Relaxed structures from a DFT study of the reaction Cl* + H* → HCl(g) (recombinative desorption) at neighbouring atoms of two dimers in one row (Si-Cl and Si-H) on otherwise H-covered Si(001)-2×1, with one Sb atom as the first atom's partner in its dimer

They can include metastable forms and reference structures, such as a clean host or a free molecule. Learned potentials proposed many of the starting structures, and made any amorphous part.

A slab (ClH46SbSi111), relaxed in r2SCAN+rVV10 with the first 64 atoms held:
159
Lattice="15.3748 0 0 0 15.3748 0 0 0 25" pbc="T T F"
H 1.922 0.789 6
H 5.766 0.789 6
H 9.609 0.789 6
H 13.453 0.789 6
H 1.922 3.055 6
H 5.766 3.055 6
H 9.609 3.055 6
H 13.453 3.055 6
H 1.922 4.633 6
H 5.766 4.633 6
H 9.609 4.633 6
H 13.453 4.633 6
H 1.922 6.899 6
H 5.766 6.899 6
H 9.609 6.899 6
H 13.453 6.899 6
H 1.922 8.476 6
H 5.766 8.476 6
H 9.609 8.476 6
H 13.453 8.476 6
H 1.922 10.742 6
H 5.766 10.742 6
H 9.609 10.742 6
H 13.453 10.742 6
H 1.922 12.32 6
H 5.766 12.32 6
H 9.609 12.32 6
H 13.453 12.32 6
H 1.922 14.586 6
H 5.766 14.586 6
H 9.609 14.586 6
H 13.453 14.586 6
Si 1.922 1.922 6.968
Si 5.766 1.922 6.968
Si 9.609 1.922 6.968
Si 13.453 1.922 6.968
Si 1.922 5.766 6.968
Si 5.766 5.766 6.968
Si 9.609 5.766 6.968
Si 13.453 5.766 6.968
Si 1.922 9.609 6.968
Si 5.766 9.609 6.968
Si 9.609 9.609 6.968
Si 13.453 9.609 6.968
Si 1.922 13.453 6.968
Si 5.766 13.453 6.968
Si 9.609 13.453 6.968
Si 13.453 13.453 6.968
Si 0 1.922 8.327
Si 3.844 1.922 8.327
Si 7.687 1.922 8.327
Si 11.531 1.922 8.327
Si 0 5.766 8.327
Si 3.844 5.766 8.327
Si 7.687 5.766 8.327
Si 11.531 5.766 8.327
Si 0 9.609 8.327
Si 3.844 9.609 8.327
Si 7.687 9.609 8.327
Si 11.531 9.609 8.327
Si 0 13.453 8.327
Si 3.844 13.453 8.327
Si 7.687 13.453 8.327
Si 11.531 13.453 8.327
Si 3.877 0 9.684
Si 7.653 0 9.683
Si 11.565 0 9.684
Si 15.344 0 9.683
Si 3.875 3.843 9.683
Si 7.654 3.844 9.684
Si 11.563 3.844 9.685
Si 15.342 3.844 9.684
Si 3.876 7.687 9.684
Si 7.654 7.687 9.683
Si 11.568 7.687 9.683
Si 15.343 7.687 9.685
Si 3.875 11.532 9.683
Si 7.654 11.531 9.684
Si 11.563 11.531 9.685
Si 15.342 11.531 9.684
Si 1.923 0 10.958
Si 9.608 0 10.955
Si 1.922 3.844 10.959
Si 9.608 3.846 10.961
Si 1.923 7.687 10.96
Si 9.611 7.687 10.952
Si 1.922 11.531 10.959
Si 9.608 11.529 10.961
Si 5.766 0 11.127
Si 13.456 0 11.123
Si 5.764 3.841 11.123
Si 13.452 3.843 11.127
Si 5.766 7.687 11.126
Si 13.455 7.687 11.129
Si 5.763 11.534 11.123
Si 13.452 11.531 11.126
Si 1.923 1.922 12.274
Si 9.608 1.921 12.272
Si 1.924 5.766 12.277
Si 9.613 5.775 12.274
Si 1.924 9.609 12.277
Si 9.613 9.6 12.274
Si 1.923 13.453 12.275
Si 9.608 13.454 12.272
Si 5.766 1.922 12.528
Si 13.456 1.92 12.526
Si 5.761 5.762 12.523
Si 13.458 5.765 12.531
Si 5.761 9.612 12.523
Si 13.458 9.61 12.531
Si 5.766 13.453 12.528
Si 13.455 13.455 12.526
Si 0.111 1.922 13.768
Si 3.735 1.922 13.768
Si 7.798 1.922 13.768
Si 11.423 1.911 13.761
Si 7.796 5.748 13.756
Si 11.42 5.746 13.757
Si 0.112 5.766 13.772
Si 3.735 5.766 13.773
Si 0.112 9.609 13.771
Si 3.735 9.609 13.773
Si 7.796 9.626 13.756
Si 11.42 9.629 13.757
Si 0.111 13.453 13.768
Si 3.735 13.453 13.768
Si 7.798 13.453 13.768
Si 11.423 13.464 13.761
Si 0.719 0 14.987
Si 3.127 0 14.988
Si 8.405 0 14.988
Si 10.813 0 14.987
Si 0.719 3.842 14.989
Si 3.127 3.843 14.99
Si 8.415 3.839 14.991
Si 10.824 3.828 14.977
Si 0.722 7.687 14.991
Si 3.131 7.687 14.995
Si 8.338 7.688 14.968
Si 0.719 11.532 14.989
Si 3.128 11.532 14.99
Si 8.415 11.536 14.991
Si 10.824 11.547 14.977
Sb 10.963 7.687 15.436
H 0.183 0 16.381
H 3.663 0.001 16.381
H 7.87 -0.001 16.381
H 11.353 0 16.379
H 0.182 3.842 16.382
H 3.663 3.841 16.383
H 7.877 3.848 16.383
H 11.366 3.843 16.368
H 0.183 7.687 16.383
H 3.663 7.688 16.388
H 0.182 11.532 16.383
H 3.664 11.533 16.383
H 7.876 11.527 16.382
H 11.366 11.532 16.368
Cl 7.368 7.688 16.817
